Relaxed crystal structures

Y5CoGe3 (P63/mcm), relaxed in r2SCAN:
{"group": "P6_3/mcm", "cell": {"a": 8.621, "c": 6.537}, "sites": [["Y", "4d", "1/3", "2/3", 0], ["Y", "6g", 0.2504, 0, 0.25], ["Ge", "6g", 0.6032, 0, 0.25], ["Co", "2b", 0, 0, 0]]}

Y4Co2Zn3 (P2/m), relaxed in r2SCAN:
{"group": "P2/m", "cell": {"a": 7.076, "b": 3.56, "c": 7.68, "beta": 106.13}, "sites": [["Y", "2n", 0.4204, 0.5, 0.2811], ["Y", "2n", 0.8895, 0.5, 0.21], ["Co", "2m", 0.1539, 0, 0.0983], ["Zn", "2m", 0.1927, 0, 0.478], ["Zn", "1d", 0.5, 0, 0]]}

Y4Co2Cu3 (P2/m), relaxed in r2SCAN:
{"group": "P2/m", "cell": {"a": 7.016, "b": 3.523, "c": 7.437, "beta": 106.6}, "sites": [["Y", "2n", 0.4319, 0.5, 0.2749], ["Y", "2n", 0.9021, 0.5, 0.2269], ["Co", "2m", 0.1586, 0, 0.0916], ["Cu", "2m", 0.2093, 0, 0.4729], ["Cu", "1d", 0.5, 0, 0]]}

Y5Co2Zn4 (P2/m), relaxed in r2SCAN:
{"group": "P2/m", "cell": {"a": 8.609, "b": 3.551, "c": 7.616, "beta": 94.29}, "sites": [["Y", "2n", 0.3322, 0.5, 0.8779], ["Y", "2n", 0.0764, 0.5, 0.2627], ["Y", "1h", 0.5, 0.5, 0.5], ["Co", "2m", 0.1204, 0, 0.9588], ["Zn", "2m", 0.3616, 0, 0.2006], ["Zn", "2m", 0.1854, 0, 0.5871]]}

Y3Co2In4 (P-6), relaxed in r2SCAN:
{"group": "P-6", "cell": {"a": 7.846, "c": 3.666}, "sites": [["Y", "3k", 0.2996, 0.2496, 0.5], ["In", "3j", 0.0809, 0.4133, 0], ["In", "1e", "2/3", "1/3", 0], ["Co", "1a", 0, 0, 0], ["Co", "1d", "1/3", "2/3", 0.5]]}

Y9Co2Zn8 (Cmmm), relaxed in r2SCAN:
{"group": "Cmmm", "cell": {"a": 15.832, "b": 14.65, "c": 3.574}, "sites": [["Y", "4h", 0.1938, 0, 0.5], ["Y", "4j", 0, 0.1404, 0.5], ["Y", "8q", 0.3397, 0.1744, 0.5], ["Y", "2c", 0.5, 0, 0.5], ["Co", "4g", 0.0692, 0, 0], ["Zn", "8p", 0.1613, 0.159, 0], ["Zn", "4g", 0.3504, 0, 0], ["Zn", "4i", 0, 0.3243, 0]]}

Y8Co2Zn7 (P2/m), relaxed in r2SCAN:
{"group": "P2/m", "cell": {"a": 8.388, "b": 3.558, "c": 12.414, "beta": 95.75}, "sites": [["Y", "2n", 0.3551, 0.5, 0.0753], ["Y", "2n", 0.9633, 0.5, 0.1619], ["Y", "2n", 0.5842, 0.5, 0.3149], ["Y", "2n", 0.1873, 0.5, 0.4382], ["Co", "2m", 0.1285, 0, 0.0261], ["Zn", "2m", 0.6694, 0, 0.1274], ["Zn", "2m", 0.2527, 0, 0.2501], ["Zn", "2m", 0.8887, 0, 0.3612], ["Zn", "1g", 0.5, 0, 0.5]]}
